Relaxed surfaces of Mn2IrFeOs2 (C2/m)

Miller indices refer to the conventional cell with roughly a = 9.0 Å, b = 5.5 Å, c = 7.0 Å, beta = 114.0°. A slab's termination, or an adsorbate's site, needn't be the most stable one. Unless it was free, the lattice is the bulk crystal's, which may come from another functional.

A (001) slab (4 Fe, 4 Ir, 8 Mn and 8 Os atoms, net moment 1.3 μB), relaxed in r2SCAN with the first 12 atoms held:
24
Lattice="5.2447 0 0 -2.3595 4.684 0 0 0 25.1435" pbc="T T F"
Mn 5.22 0.015 5.825
Mn 1.451 2.337 5.86
Ir -1.189 2.374 6.012
Ir 0.23 4.678 6.012
Os 1.256 0.819 8.138
Mn 3.879 0.841 8.084
Fe 0.107 3.165 8.101
Os 2.719 3.194 8.138
Os -1.128 2.323 10.191
Fe -2.297 4.646 10.248
Os 0.303 4.647 10.191
Mn 1.509 2.301 10.25
Ir 1.286 0.826 12.386
Mn 3.906 0.824 12.355
Mn 0.116 3.159 12.405
Ir 2.727 3.164 12.386
Fe 2.544 1.664 14.539
Mn -1.224 3.985 14.515
Os -0.073 1.621 14.605
Os 1.405 4.02 14.605
Os 1.291 0.805 16.589
Os 2.747 3.169 16.589
Fe 0.14 3.144 16.65
Mn 3.932 0.809 16.92

A (001) slab with N added as an adsorbate (12 Fe, 12 Ir, 24 Mn, 1 N and 24 Os atoms, net moment 1.8 μB), relaxed in r2SCAN with the first 36 atoms held:
73
Lattice="-7.6042 4.684 0 -0.5257 -9.368 0 0 0 25.1435" pbc="T T F"
Mn -2.91 -4.669 5.825
Mn -5.269 0.015 5.825
Mn -0.025 0.015 5.825
Mn -6.679 -2.347 5.86
Mn -1.435 -2.347 5.86
Mn -3.794 2.337 5.86
Ir -1.715 -6.994 6.012
Ir -5.541 -4.69 6.012
Ir -0.296 -4.69 6.012
Ir -4.074 -2.31 6.012
Ir -2.656 -0.006 6.012
Ir -6.434 2.374 6.012
Os -3.051 -6.174 8.138
Fe -0.419 -6.203 8.101
Os -6.874 -3.865 8.138
Os -1.629 -3.865 8.138
Mn -4.251 -3.843 8.084
Os -5.411 -1.49 8.138
Fe -2.779 -1.519 8.101
Os -0.166 -1.49 8.138
Mn -6.61 0.841 8.084
Os -3.989 0.819 8.138
Mn -1.365 0.841 8.084
Fe -5.138 3.165 8.101
Os -1.654 -7.045 10.191
Os -5.467 -4.721 10.191
Fe -2.823 -4.722 10.248
Os -4.014 -2.361 10.191
Os -7.827 -0.037 10.191
Fe -5.183 -0.038 10.248
Os -2.582 -0.037 10.191
Os -6.373 2.323 10.191
Fe -7.542 4.646 10.248
Mn -6.621 -2.383 10.25
Mn -1.376 -2.383 10.25
Mn -3.736 2.301 10.25
Ir -3.037 -6.206 12.38
Mn -0.404 -6.212 12.402
Ir -6.839 -3.864 12.38
Mn -4.215 -3.86 12.375
Ir -1.591 -3.863 12.394
Ir -5.399 -1.523 12.386
Mn -2.766 -1.527 12.397
Ir -0.151 -1.525 12.394
Mn -6.575 0.82 12.376
Ir -3.954 0.823 12.386
Mn -1.335 0.817 12.375
Mn -5.124 3.156 12.402
Fe -3.226 -7.7 14.524
Mn -1.758 -5.375 14.514
Fe -5.59 -3.023 14.524
Fe -0.352 -3.014 14.536
Mn -4.124 -0.691 14.513
Mn -6.48 3.988 14.514
Os -0.594 -7.734 14.599
Os -4.375 -5.358 14.599
Os -2.95 -3.051 14.625
Os -6.736 -0.675 14.618
Os -1.488 -0.677 14.625
Os -5.313 1.635 14.618
Os -3.027 -6.241 16.585
Os -6.803 -3.857 16.585
Os -5.376 -1.54 16.586
Os -3.928 0.81 16.586
Fe -0.37 -6.271 16.659
Fe -5.582 -6.216 16.659
Os -1.639 -3.956 16.66
Fe -2.783 -1.516 16.659
Os -0.09 -1.44 16.66
Mn -1.818 -8.563 16.873
Mn -4.186 -3.892 16.873
Mn -6.475 0.758 16.907
N -0.321 -3.033 17.705

A (001) slab with N added as an adsorbate (12 Fe, 12 Ir, 24 Mn, 1 N and 24 Os atoms, net moment 2 μB), relaxed in r2SCAN with the first 36 atoms held:
73
Lattice="-7.6042 4.684 0 -0.5257 -9.368 0 0 0 25.1435" pbc="T T F"
Mn -2.91 -4.669 5.825
Mn -5.269 0.015 5.825
Mn -0.025 0.015 5.825
Mn -6.679 -2.347 5.86
Mn -1.435 -2.347 5.86
Mn -3.794 2.337 5.86
Ir -1.715 -6.994 6.012
Ir -5.541 -4.69 6.012
Ir -0.296 -4.69 6.012
Ir -4.074 -2.31 6.012
Ir -2.656 -0.006 6.012
Ir -6.434 2.374 6.012
Os -3.051 -6.174 8.138
Fe -0.419 -6.203 8.101
Os -6.874 -3.865 8.138
Os -1.629 -3.865 8.138
Mn -4.251 -3.843 8.084
Os -5.411 -1.49 8.138
Fe -2.779 -1.519 8.101
Os -0.166 -1.49 8.138
Mn -6.61 0.841 8.084
Os -3.989 0.819 8.138
Mn -1.365 0.841 8.084
Fe -5.138 3.165 8.101
Os -1.654 -7.045 10.191
Os -5.467 -4.721 10.191
Fe -2.823 -4.722 10.248
Os -4.014 -2.361 10.191
Os -7.827 -0.037 10.191
Fe -5.183 -0.038 10.248
Os -2.582 -0.037 10.191
Os -6.373 2.323 10.191
Fe -7.542 4.646 10.248
Mn -6.621 -2.383 10.25
Mn -1.376 -2.383 10.25
Mn -3.736 2.301 10.25
Mn -1.847 -8.55 12.393
Mn -5.654 -6.207 12.386
Ir -3.037 -6.212 12.39
Mn -0.41 -6.209 12.391
Ir -6.836 -3.861 12.388
Mn -4.21 -3.868 12.379
Ir -1.589 -3.861 12.39
Ir -5.398 -1.526 12.388
Mn -2.771 -1.526 12.386
Ir -0.146 -1.526 12.378
Mn -6.57 0.812 12.393
Ir -3.948 0.817 12.378
Mn -7.019 -5.366 14.519
Mn -1.783 -5.363 14.533
Fe -5.569 -3.031 14.53
Fe -0.319 -3.027 14.525
Mn -4.135 -0.685 14.519
Fe -2.685 1.647 14.525
Os -0.564 -7.702 14.633
Os -4.388 -5.4 14.617
Os -2.922 -3.02 14.617
Os -6.75 -0.716 14.633
Os -1.503 -0.711 14.6
Os -5.286 1.662 14.6
Os -6.815 -3.858 16.603
Os -5.391 -1.546 16.603
Os -0.108 -1.522 16.597
Os -3.934 0.781 16.597
Os -3.097 -6.312 16.657
Os -1.527 -3.762 16.657
Fe -2.751 -1.529 16.674
Fe -5.117 3.145 16.674
Mn -4.205 -3.871 16.787
Fe -7.935 -1.573 16.799
Mn -1.284 0.738 16.78
Mn -6.482 0.815 16.78
N -1.761 -5.376 17.652

A (001) slab with O added as an adsorbate (12 Fe, 12 Ir, 24 Mn, 1 O and 24 Os atoms, net moment 1.8 μB), relaxed in r2SCAN with the first 36 atoms held:
73
Lattice="-7.6042 4.684 0 -0.5257 -9.368 0 0 0 25.1435" pbc="T T F"
Mn -2.91 -4.669 5.825
Mn -5.269 0.015 5.825
Mn -0.025 0.015 5.825
Mn -6.679 -2.347 5.86
Mn -1.435 -2.347 5.86
Mn -3.794 2.337 5.86
Ir -1.715 -6.994 6.012
Ir -5.541 -4.69 6.012
Ir -0.296 -4.69 6.012
Ir -4.074 -2.31 6.012
Ir -2.656 -0.006 6.012
Ir -6.434 2.374 6.012
Os -3.051 -6.174 8.138
Fe -0.419 -6.203 8.101
Os -6.874 -3.865 8.138
Os -1.629 -3.865 8.138
Mn -4.251 -3.843 8.084
Os -5.411 -1.49 8.138
Fe -2.779 -1.519 8.101
Os -0.166 -1.49 8.138
Mn -6.61 0.841 8.084
Os -3.989 0.819 8.138
Mn -1.365 0.841 8.084
Fe -5.138 3.165 8.101
Os -1.654 -7.045 10.191
Os -5.467 -4.721 10.191
Fe -2.823 -4.722 10.248
Os -4.014 -2.361 10.191
Os -7.827 -0.037 10.191
Fe -5.183 -0.038 10.248
Os -2.582 -0.037 10.191
Os -6.373 2.323 10.191
Fe -7.542 4.646 10.248
Mn -6.621 -2.383 10.25
Mn -1.376 -2.383 10.25
Mn -3.736 2.301 10.25
Ir -3.034 -6.207 12.383
Mn -0.404 -6.211 12.402
Ir -6.837 -3.866 12.383
Mn -4.212 -3.858 12.376
Ir -1.589 -3.861 12.395
Ir -5.4 -1.524 12.385
Mn -2.765 -1.527 12.395
Ir -0.152 -1.527 12.395
Mn -6.576 0.82 12.37
Ir -3.954 0.824 12.385
Mn -1.334 0.814 12.376
Mn -5.124 3.155 12.402
Fe -3.223 -7.7 14.528
Mn -1.755 -5.372 14.519
Fe -5.589 -3.026 14.528
Fe -0.348 -3.016 14.544
Mn -4.116 -0.695 14.506
Mn -6.481 3.984 14.519
Os -0.594 -7.732 14.591
Os -4.377 -5.359 14.591
Os -2.942 -3.051 14.632
Os -6.729 -0.674 14.618
Os -1.484 -0.684 14.632
Os -5.311 1.629 14.618
Os -3.009 -6.208 16.581
Os -6.825 -3.888 16.581
Os -5.376 -1.532 16.583
Os -3.936 0.807 16.583
Fe -0.36 -6.277 16.656
Fe -5.571 -6.223 16.656
Os -1.639 -3.947 16.661
Fe -2.778 -1.519 16.66
Os -0.098 -1.444 16.661
Mn -1.824 -8.558 16.874
Mn -4.193 -3.888 16.874
Mn -6.492 0.768 16.919
O -0.295 -3.049 17.856

A (001) slab with O added as an adsorbate (12 Fe, 12 Ir, 24 Mn, 1 O and 24 Os atoms, net moment 2.3 μB), relaxed in r2SCAN with the first 36 atoms held:
73
Lattice="-7.6042 4.684 0 -0.5257 -9.368 0 0 0 25.1435" pbc="T T F"
Mn -2.91 -4.669 5.825
Mn -5.269 0.015 5.825
Mn -0.025 0.015 5.825
Mn -6.679 -2.347 5.86
Mn -1.435 -2.347 5.86
Mn -3.794 2.337 5.86
Ir -1.715 -6.994 6.012
Ir -5.541 -4.69 6.012
Ir -0.296 -4.69 6.012
Ir -4.074 -2.31 6.012
Ir -2.656 -0.006 6.012
Ir -6.434 2.374 6.012
Os -3.051 -6.174 8.138
Fe -0.419 -6.203 8.101
Os -6.874 -3.865 8.138
Os -1.629 -3.865 8.138
Mn -4.251 -3.843 8.084
Os -5.411 -1.49 8.138
Fe -2.779 -1.519 8.101
Os -0.166 -1.49 8.138
Mn -6.61 0.841 8.084
Os -3.989 0.819 8.138
Mn -1.365 0.841 8.084
Fe -5.138 3.165 8.101
Os -1.654 -7.045 10.191
Os -5.467 -4.721 10.191
Fe -2.823 -4.722 10.248
Os -4.014 -2.361 10.191
Os -7.827 -0.037 10.191
Fe -5.183 -0.038 10.248
Os -2.582 -0.037 10.191
Os -6.373 2.323 10.191
Fe -7.542 4.646 10.248
Mn -6.621 -2.383 10.25
Mn -1.376 -2.383 10.25
Mn -3.736 2.301 10.25
Mn -1.854 -8.544 12.38
Mn -5.656 -6.206 12.401
Ir -3.043 -6.202 12.383
Mn -0.408 -6.208 12.407
Ir -6.836 -3.86 12.387
Mn -4.218 -3.862 12.383
Ir -1.601 -3.861 12.381
Ir -5.395 -1.522 12.387
Mn -2.766 -1.518 12.401
Ir -0.152 -1.523 12.381
Mn -6.578 0.816 12.378
Ir -3.957 0.828 12.385
Fe -3.22 -7.699 14.521
Mn -1.774 -5.378 14.509
Fe -5.597 -3.014 14.547
Fe -0.347 -3.018 14.506
Mn -4.137 -0.681 14.507
Mn -6.503 4 14.522
Os -0.582 -7.722 14.581
Os -4.4 -5.356 14.617
Os -2.949 -3.03 14.603
Os -6.756 -0.682 14.629
Os -1.502 -0.667 14.621
Os -5.317 1.647 14.611
Os -3.037 -6.208 16.572
Os -6.737 -3.917 16.633
Os -1.551 -3.893 16.569
Os -0.134 -1.626 16.567
Os -5.298 -1.494 16.578
Os -3.909 0.801 16.58
Fe -0.386 -6.223 16.732
Fe -2.719 -1.553 16.676
Fe -5.11 3.141 16.668
Mn -4.149 -3.884 16.847
Mn -6.499 0.776 16.888
Mn -1.288 0.76 16.89
O -7.991 -3.084 17.873

A (001) slab (12 Fe, 12 Ir, 24 Mn and 24 Os atoms, net moment 3.6 μB), relaxed in r2SCAN with the first 36 atoms held:
72
Lattice="-7.6042 4.684 0 -0.5257 -9.368 0 0 0 25.1435" pbc="T T F"
Mn -2.91 -4.669 5.825
Mn -5.269 0.015 5.825
Mn -0.025 0.015 5.825
Mn -6.679 -2.347 5.86
Mn -1.435 -2.347 5.86
Mn -3.794 2.337 5.86
Ir -1.715 -6.994 6.012
Ir -5.541 -4.69 6.012
Ir -0.296 -4.69 6.012
Ir -4.074 -2.31 6.012
Ir -2.656 -0.006 6.012
Ir -6.434 2.374 6.012
Os -3.051 -6.174 8.138
Fe -0.419 -6.203 8.101
Os -6.874 -3.865 8.138
Os -1.629 -3.865 8.138
Mn -4.251 -3.843 8.084
Os -5.411 -1.49 8.138
Fe -2.779 -1.519 8.101
Os -0.166 -1.49 8.138
Mn -6.61 0.841 8.084
Os -3.989 0.819 8.138
Mn -1.365 0.841 8.084
Fe -5.138 3.165 8.101
Os -1.654 -7.045 10.191
Os -5.467 -4.721 10.191
Fe -2.823 -4.722 10.248
Os -4.014 -2.361 10.191
Os -7.827 -0.037 10.191
Fe -5.183 -0.038 10.248
Os -2.582 -0.037 10.191
Os -6.373 2.323 10.191
Fe -7.542 4.646 10.248
Mn -6.621 -2.383 10.25
Mn -1.376 -2.383 10.25
Mn -3.736 2.301 10.25
Ir -3.048 -6.202 12.386
Mn -0.414 -6.206 12.403
Ir -6.848 -3.856 12.386
Mn -4.227 -3.857 12.36
Ir -1.603 -3.856 12.385
Ir -5.407 -1.518 12.386
Mn -2.774 -1.522 12.402
Ir -0.163 -1.517 12.385
Mn -6.587 0.827 12.359
Ir -3.962 0.828 12.386
Mn -1.342 0.827 12.36
Mn -5.133 3.162 12.403
Mn -1.763 -5.375 14.515
Fe -5.597 -3.014 14.536
Fe -0.353 -3.013 14.534
Mn -4.122 -0.691 14.515
Fe -2.712 1.671 14.536
Mn -6.482 3.993 14.515
Os -0.608 -7.736 14.606
Os -4.379 -5.345 14.606
Os -2.967 -3.052 14.605
Os -6.739 -0.661 14.606
Os -1.494 -0.662 14.605
Os -5.327 1.632 14.606
Os -3.039 -6.192 16.591
Os -6.852 -3.868 16.591
Os -1.605 -3.868 16.59
Os -5.399 -1.508 16.591
Os -0.153 -1.511 16.59
Os -3.968 0.816 16.591
Fe -0.401 -6.215 16.655
Fe -2.76 -1.531 16.654
Fe -5.119 3.154 16.655
Mn -4.207 -3.868 16.914
Mn -6.568 0.815 16.914
Mn -1.323 0.814 16.914
